Relaxed surfaces of MnInPd4 (Cmcm)

Miller indices refer to the conventional cell with roughly a = 4.1 Å, b = 12.2 Å, c = 15.2 Å. A slab's termination, or an adsorbate's site, needn't be the most stable one. Unless it was free, the lattice is the bulk crystal's, which may come from another functional.

A (010) slab with O added as an adsorbate (16 In, 16 Mn, 1 O and 64 Pd atoms, net moment 0.7 μB), relaxed in RPBE with the first 64 atoms held:
97
Lattice="8.2693 0 0 0 15.5301 0 0 0 24.779" pbc="T T F"
Pd 2.067 0.034 6.044
Pd 6.202 0.034 6.044
Pd 2.067 7.731 6.044
Pd 6.202 7.731 6.044
In 0 9.67 5.963
In 4.135 9.67 5.963
Pd 2.067 11.648 6.032
Pd 6.202 11.648 6.032
In 0 13.625 5.963
In 4.135 13.625 5.963
Pd 2.067 3.883 6.054
Pd 6.202 3.883 6.054
Mn 0 1.968 6.192
Mn 4.135 1.968 6.192
Mn 0 5.797 6.192
Mn 4.135 5.797 6.192
Pd 2.067 1.946 8.034
Pd 6.202 1.946 8.034
Pd 0 3.883 8.047
Pd 4.135 3.883 8.047
Pd 2.067 5.819 8.034
Pd 6.202 5.819 8.034
Pd 0 7.769 8.054
Pd 4.135 7.769 8.054
Pd 2.067 9.703 8.07
Pd 6.202 9.703 8.07
Pd 0 11.648 8.061
Pd 4.135 11.648 8.061
Pd 2.067 13.592 8.07
Pd 6.202 13.592 8.07
Pd 0 15.526 8.054
Pd 4.135 15.526 8.054
Mn 0 9.717 9.938
Mn 4.135 9.717 9.938
Mn 0 13.578 9.938
Mn 4.135 13.578 9.938
In 0 1.94 10.058
In 4.135 1.94 10.058
In 0 5.825 10.058
In 4.135 5.825 10.058
Pd 2.067 7.801 10.14
Pd 6.202 7.801 10.14
Pd 2.067 11.648 10.065
Pd 6.202 11.648 10.065
Pd 2.067 15.494 10.14
Pd 6.202 15.494 10.14
Pd 2.067 3.883 10.234
Pd 6.202 3.883 10.234
Pd 0 11.648 12.045
Pd 4.135 11.648 12.045
Pd 0 0.035 12.139
Pd 4.135 0.035 12.139
Pd 0 7.73 12.139
Pd 4.135 7.73 12.139
Pd 0 3.883 12.213
Pd 4.135 3.883 12.213
In 2.067 9.706 12.221
In 6.202 9.706 12.221
In 2.067 13.589 12.221
In 6.202 13.589 12.221
Mn 2.067 1.951 12.341
Mn 6.202 1.951 12.341
Mn 2.067 5.814 12.341
Mn 6.202 5.814 12.341
Pd 2.067 11.648 14.114
Pd 6.202 0.004 14.22
Pd 0.01 1.925 14.212
Pd 4.124 1.925 14.212
Pd 2.067 3.883 14.22
Pd 6.202 3.883 14.218
Pd 0.01 5.84 14.212
Pd 4.124 5.84 14.212
Pd 6.202 7.761 14.22
Pd 0 9.723 14.244
Pd 4.135 9.723 14.244
Pd 6.202 11.648 14.229
Pd 0 13.572 14.244
Pd 4.135 13.572 14.244
Pd 2.067 7.809 14.267
Pd 2.067 15.486 14.267
Mn 6.202 9.702 16.092
Mn 6.202 13.593 16.092
Pd 4.141 3.883 16.241
Pd 8.263 3.883 16.241
Pd 0.001 7.81 16.239
Pd 4.134 7.81 16.239
Mn 2.067 9.94 16.167
Mn 2.067 13.356 16.167
Pd 0.001 15.485 16.239
Pd 4.134 15.485 16.239
In 2.067 1.902 16.311
In 6.202 1.894 16.316
In 2.067 5.863 16.311
In 6.202 5.871 16.316
Pd 4.303 11.648 16.262
Pd 8.101 11.648 16.262
O 2.067 11.648 17.119

A (010) slab with O added as an adsorbate (16 In, 16 Mn, 1 O and 64 Pd atoms, net moment 0.9 μB), relaxed in RPBE with the first 64 atoms held:
97
Lattice="8.2693 0 0 0 15.5301 0 0 0 24.779" pbc="T T F"
Pd 2.067 0.034 6.044
Pd 6.202 0.034 6.044
Pd 2.067 7.731 6.044
Pd 6.202 7.731 6.044
In 0 9.67 5.963
In 4.135 9.67 5.963
Pd 2.067 11.648 6.032
Pd 6.202 11.648 6.032
In 0 13.625 5.963
In 4.135 13.625 5.963
Pd 2.067 3.883 6.054
Pd 6.202 3.883 6.054
Mn 0 1.968 6.192
Mn 4.135 1.968 6.192
Mn 0 5.797 6.192
Mn 4.135 5.797 6.192
Pd 2.067 1.946 8.034
Pd 6.202 1.946 8.034
Pd 0 3.883 8.047
Pd 4.135 3.883 8.047
Pd 2.067 5.819 8.034
Pd 6.202 5.819 8.034
Pd 0 7.769 8.054
Pd 4.135 7.769 8.054
Pd 2.067 9.703 8.07
Pd 6.202 9.703 8.07
Pd 0 11.648 8.061
Pd 4.135 11.648 8.061
Pd 2.067 13.592 8.07
Pd 6.202 13.592 8.07
Pd 0 15.526 8.054
Pd 4.135 15.526 8.054
Mn 0 9.717 9.938
Mn 4.135 9.717 9.938
Mn 0 13.578 9.938
Mn 4.135 13.578 9.938
In 0 1.94 10.058
In 4.135 1.94 10.058
In 0 5.825 10.058
In 4.135 5.825 10.058
Pd 2.067 7.801 10.14
Pd 6.202 7.801 10.14
Pd 2.067 11.648 10.065
Pd 6.202 11.648 10.065
Pd 2.067 15.494 10.14
Pd 6.202 15.494 10.14
Pd 2.067 3.883 10.234
Pd 6.202 3.883 10.234
Pd 0 11.648 12.045
Pd 4.135 11.648 12.045
Pd 0 0.035 12.139
Pd 4.135 0.035 12.139
Pd 0 7.73 12.139
Pd 4.135 7.73 12.139
Pd 0 3.883 12.213
Pd 4.135 3.883 12.213
In 2.067 9.706 12.221
In 6.202 9.706 12.221
In 2.067 13.589 12.221
In 6.202 13.589 12.221
Mn 2.067 1.951 12.341
Mn 6.202 1.951 12.341
Mn 2.067 5.814 12.341
Mn 6.202 5.814 12.341
Pd 2.071 0 14.22
Pd 4.136 1.937 14.202
Pd 8.266 1.935 14.21
Pd 2.069 3.88 14.213
Pd 6.198 3.888 14.214
Pd 0.001 5.829 14.207
Pd 4.134 5.853 14.243
Pd 2.061 7.769 14.221
Pd 6.209 7.76 14.218
Pd 4.146 9.712 14.168
Pd 2.059 11.639 14.226
Pd 6.213 11.648 14.23
Pd 8.267 13.581 14.246
Pd 6.197 15.524 14.226
Pd 0.01 9.708 14.258
Pd 4.138 13.551 14.285
Mn 2.049 9.741 16.149
Mn 6.225 9.727 16.071
Mn 2.069 13.569 16.075
Mn 6.187 13.553 16.096
Pd 4.133 3.866 16.246
Pd 8.257 3.891 16.244
Pd 0.002 7.78 16.24
Pd 4.137 11.6 16.248
Pd 0.001 11.653 16.23
Pd 4.133 15.513 16.231
Pd 8.267 15.492 16.234
In 2.056 1.906 16.311
In 6.206 1.907 16.311
In 2.073 5.846 16.304
In 6.179 5.871 16.314
Pd 4.129 7.837 16.253
O 3.449 9.755 17.267

A (010) slab with CO added as an adsorbate (1 C, 16 In, 16 Mn, 1 O and 64 Pd atoms, net moment 0.3 μB), relaxed in RPBE with the first 64 atoms held:
98
Lattice="8.2693 0 0 0 15.5301 0 0 0 24.779" pbc="T T F"
Pd 2.067 0.034 6.044
Pd 6.202 0.034 6.044
Pd 2.067 7.731 6.044
Pd 6.202 7.731 6.044
In 0 9.67 5.963
In 4.135 9.67 5.963
Pd 2.067 11.648 6.032
Pd 6.202 11.648 6.032
In 0 13.625 5.963
In 4.135 13.625 5.963
Pd 2.067 3.883 6.054
Pd 6.202 3.883 6.054
Mn 0 1.968 6.192
Mn 4.135 1.968 6.192
Mn 0 5.797 6.192
Mn 4.135 5.797 6.192
Pd 2.067 1.946 8.034
Pd 6.202 1.946 8.034
Pd 0 3.883 8.047
Pd 4.135 3.883 8.047
Pd 2.067 5.819 8.034
Pd 6.202 5.819 8.034
Pd 0 7.769 8.054
Pd 4.135 7.769 8.054
Pd 2.067 9.703 8.07
Pd 6.202 9.703 8.07
Pd 0 11.648 8.061
Pd 4.135 11.648 8.061
Pd 2.067 13.592 8.07
Pd 6.202 13.592 8.07
Pd 0 15.526 8.054
Pd 4.135 15.526 8.054
Mn 0 9.717 9.938
Mn 4.135 9.717 9.938
Mn 0 13.578 9.938
Mn 4.135 13.578 9.938
In 0 1.94 10.058
In 4.135 1.94 10.058
In 0 5.825 10.058
In 4.135 5.825 10.058
Pd 2.067 7.801 10.14
Pd 6.202 7.801 10.14
Pd 2.067 11.648 10.065
Pd 6.202 11.648 10.065
Pd 2.067 15.494 10.14
Pd 6.202 15.494 10.14
Pd 2.067 3.883 10.234
Pd 6.202 3.883 10.234
Pd 0 11.648 12.045
Pd 4.135 11.648 12.045
Pd 0 0.035 12.139
Pd 4.135 0.035 12.139
Pd 0 7.73 12.139
Pd 4.135 7.73 12.139
Pd 0 3.883 12.213
Pd 4.135 3.883 12.213
In 2.067 9.706 12.221
In 6.202 9.706 12.221
In 2.067 13.589 12.221
In 6.202 13.589 12.221
Mn 2.067 1.951 12.341
Mn 6.202 1.951 12.341
Mn 2.067 5.814 12.341
Mn 6.202 5.814 12.341
Pd 2.066 0.007 14.215
Pd 6.21 0.004 14.219
Pd 0 1.94 14.208
Pd 4.137 1.938 14.205
Pd 2.067 3.881 14.216
Pd 6.202 3.884 14.215
Pd 0.002 5.83 14.204
Pd 4.129 5.826 14.208
Pd 2.065 7.77 14.229
Pd 6.192 7.757 14.221
Pd 4.125 9.708 14.249
Pd 8.257 9.703 14.232
Pd 2.081 11.653 14.227
Pd 4.141 13.589 14.237
Pd 6.208 11.641 14.258
Pd 0.006 13.565 14.268
Mn 2.071 9.72 16.093
Mn 6.164 9.702 16.082
Mn 2.097 13.604 16.073
Mn 6.193 13.589 16.085
Pd 0 3.883 16.248
Pd 4.134 3.878 16.247
Pd 4.124 7.79 16.237
Pd 8.253 7.779 16.222
Pd 4.15 11.661 16.221
Pd 0.003 15.497 16.231
Pd 4.141 15.505 16.229
In 2.067 1.907 16.308
In 6.207 1.909 16.311
In 6.195 5.847 16.313
In 2.065 5.85 16.311
Pd 0.036 11.617 16.277
C 0.968 10.655 17.737
O 0.964 10.626 18.912

A (010) slab with CO added as an adsorbate (1 C, 16 In, 16 Mn, 1 O and 64 Pd atoms, net moment 0.2 μB), relaxed in RPBE with the first 64 atoms held:
98
Lattice="8.2693 0 0 0 15.5301 0 0 0 24.779" pbc="T T F"
Pd 2.067 0.034 6.044
Pd 6.202 0.034 6.044
Pd 2.067 7.731 6.044
Pd 6.202 7.731 6.044
In 0 9.67 5.963
In 4.135 9.67 5.963
Pd 2.067 11.648 6.032
Pd 6.202 11.648 6.032
In 0 13.625 5.963
In 4.135 13.625 5.963
Pd 2.067 3.883 6.054
Pd 6.202 3.883 6.054
Mn 0 1.968 6.192
Mn 4.135 1.968 6.192
Mn 0 5.797 6.192
Mn 4.135 5.797 6.192
Pd 2.067 1.946 8.034
Pd 6.202 1.946 8.034
Pd 0 3.883 8.047
Pd 4.135 3.883 8.047
Pd 2.067 5.819 8.034
Pd 6.202 5.819 8.034
Pd 0 7.769 8.054
Pd 4.135 7.769 8.054
Pd 2.067 9.703 8.07
Pd 6.202 9.703 8.07
Pd 0 11.648 8.061
Pd 4.135 11.648 8.061
Pd 2.067 13.592 8.07
Pd 6.202 13.592 8.07
Pd 0 15.526 8.054
Pd 4.135 15.526 8.054
Mn 0 9.717 9.938
Mn 4.135 9.717 9.938
Mn 0 13.578 9.938
Mn 4.135 13.578 9.938
In 0 1.94 10.058
In 4.135 1.94 10.058
In 0 5.825 10.058
In 4.135 5.825 10.058
Pd 2.067 7.801 10.14
Pd 6.202 7.801 10.14
Pd 2.067 11.648 10.065
Pd 6.202 11.648 10.065
Pd 2.067 15.494 10.14
Pd 6.202 15.494 10.14
Pd 2.067 3.883 10.234
Pd 6.202 3.883 10.234
Pd 0 11.648 12.045
Pd 4.135 11.648 12.045
Pd 0 0.035 12.139
Pd 4.135 0.035 12.139
Pd 0 7.73 12.139
Pd 4.135 7.73 12.139
Pd 0 3.883 12.213
Pd 4.135 3.883 12.213
In 2.067 9.706 12.221
In 6.202 9.706 12.221
In 2.067 13.589 12.221
In 6.202 13.589 12.221
Mn 2.067 1.951 12.341
Mn 6.202 1.951 12.341
Mn 2.067 5.814 12.341
Mn 6.202 5.814 12.341
Pd 2.067 0.016 14.197
Pd 6.202 0.01 14.218
Pd 4.136 1.945 14.201
Pd 8.268 1.945 14.201
Pd 2.067 3.883 14.215
Pd 6.202 3.883 14.215
Pd 4.136 5.82 14.201
Pd 8.268 5.82 14.201
Pd 2.067 7.749 14.197
Pd 6.202 7.755 14.218
Pd 2.067 11.648 14.166
Pd 4.151 9.722 14.266
Pd 8.253 9.722 14.266
Pd 4.151 13.573 14.266
Pd 8.253 13.573 14.266
Pd 6.202 11.648 14.382
Mn 2.067 9.589 16.045
Mn 2.067 13.706 16.045
Mn 6.202 9.672 16.1
Mn 6.202 13.623 16.1
Pd 4.149 7.769 16.224
Pd 8.255 7.769 16.224
Pd 4.149 15.526 16.224
Pd 8.255 15.526 16.224
In 2.067 1.915 16.307
In 6.202 1.932 16.315
Pd 0.004 3.883 16.251
Pd 4.13 3.883 16.251
In 6.202 5.833 16.315
In 2.067 5.85 16.307
Pd 0.307 11.648 16.328
Pd 3.828 11.648 16.328
C 2.067 11.648 17.472
O 2.067 11.648 18.668

A (010) slab (16 In, 16 Mn and 64 Pd atoms), relaxed in RPBE with the first 64 atoms held:
96
Lattice="8.2693 0 0 0 15.5301 0 0 0 24.779" pbc="T T F"
Pd 2.067 0.034 6.044
Pd 6.202 0.034 6.044
Pd 2.067 7.731 6.044
Pd 6.202 7.731 6.044
In 0 9.67 5.963
In 4.135 9.67 5.963
Pd 2.067 11.648 6.032
Pd 6.202 11.648 6.032
In 0 13.625 5.963
In 4.135 13.625 5.963
Pd 2.067 3.883 6.054
Pd 6.202 3.883 6.054
Mn 0 1.968 6.192
Mn 4.135 1.968 6.192
Mn 0 5.797 6.192
Mn 4.135 5.797 6.192
Pd 2.067 1.946 8.034
Pd 6.202 1.946 8.034
Pd 0 3.883 8.047
Pd 4.135 3.883 8.047
Pd 2.067 5.819 8.034
Pd 6.202 5.819 8.034
Pd 0 7.769 8.054
Pd 4.135 7.769 8.054
Pd 2.067 9.703 8.07
Pd 6.202 9.703 8.07
Pd 0 11.648 8.061
Pd 4.135 11.648 8.061
Pd 2.067 13.592 8.07
Pd 6.202 13.592 8.07
Pd 0 15.526 8.054
Pd 4.135 15.526 8.054
Mn 0 9.717 9.938
Mn 4.135 9.717 9.938
Mn 0 13.578 9.938
Mn 4.135 13.578 9.938
In 0 1.94 10.058
In 4.135 1.94 10.058
In 0 5.825 10.058
In 4.135 5.825 10.058
Pd 2.067 7.801 10.14
Pd 6.202 7.801 10.14
Pd 2.067 11.648 10.065
Pd 6.202 11.648 10.065
Pd 2.067 15.494 10.14
Pd 6.202 15.494 10.14
Pd 2.067 3.883 10.234
Pd 6.202 3.883 10.234
Pd 0 11.648 12.045
Pd 4.135 11.648 12.045
Pd 0 0.035 12.139
Pd 4.135 0.035 12.139
Pd 0 7.73 12.139
Pd 4.135 7.73 12.139
Pd 0 3.883 12.213
Pd 4.135 3.883 12.213
In 2.067 9.706 12.221
In 6.202 9.706 12.221
In 2.067 13.589 12.221
In 6.202 13.589 12.221
Mn 2.067 1.951 12.341
Mn 6.202 1.951 12.341
Mn 2.067 5.814 12.341
Mn 6.202 5.814 12.341
Pd 2.068 0.003 14.224
Pd 6.202 0.003 14.225
Pd 0 1.938 14.208
Pd 4.135 1.938 14.209
Pd 2.067 3.883 14.218
Pd 6.202 3.882 14.218
Pd 0 5.827 14.209
Pd 4.135 5.827 14.209
Pd 2.068 7.762 14.224
Pd 6.202 7.761 14.224
Pd 0 9.709 14.245
Pd 4.135 9.71 14.245
Pd 2.067 11.647 14.23
Pd 6.202 11.647 14.231
Pd 0 13.586 14.247
Pd 4.135 13.585 14.244
Mn 2.069 9.735 16.091
Mn 6.201 9.733 16.09
Mn 2.069 13.56 16.09
Mn 6.203 13.56 16.089
Pd 0 3.882 16.247
Pd 4.135 3.883 16.247
Pd 0 7.797 16.235
Pd 4.135 7.796 16.234
Pd 0.003 11.645 16.224
Pd 4.135 11.649 16.224
Pd 0.001 15.5 16.235
Pd 4.135 15.497 16.234
In 2.069 1.906 16.312
In 6.201 1.906 16.312
In 2.067 5.859 16.312
In 6.202 5.859 16.312
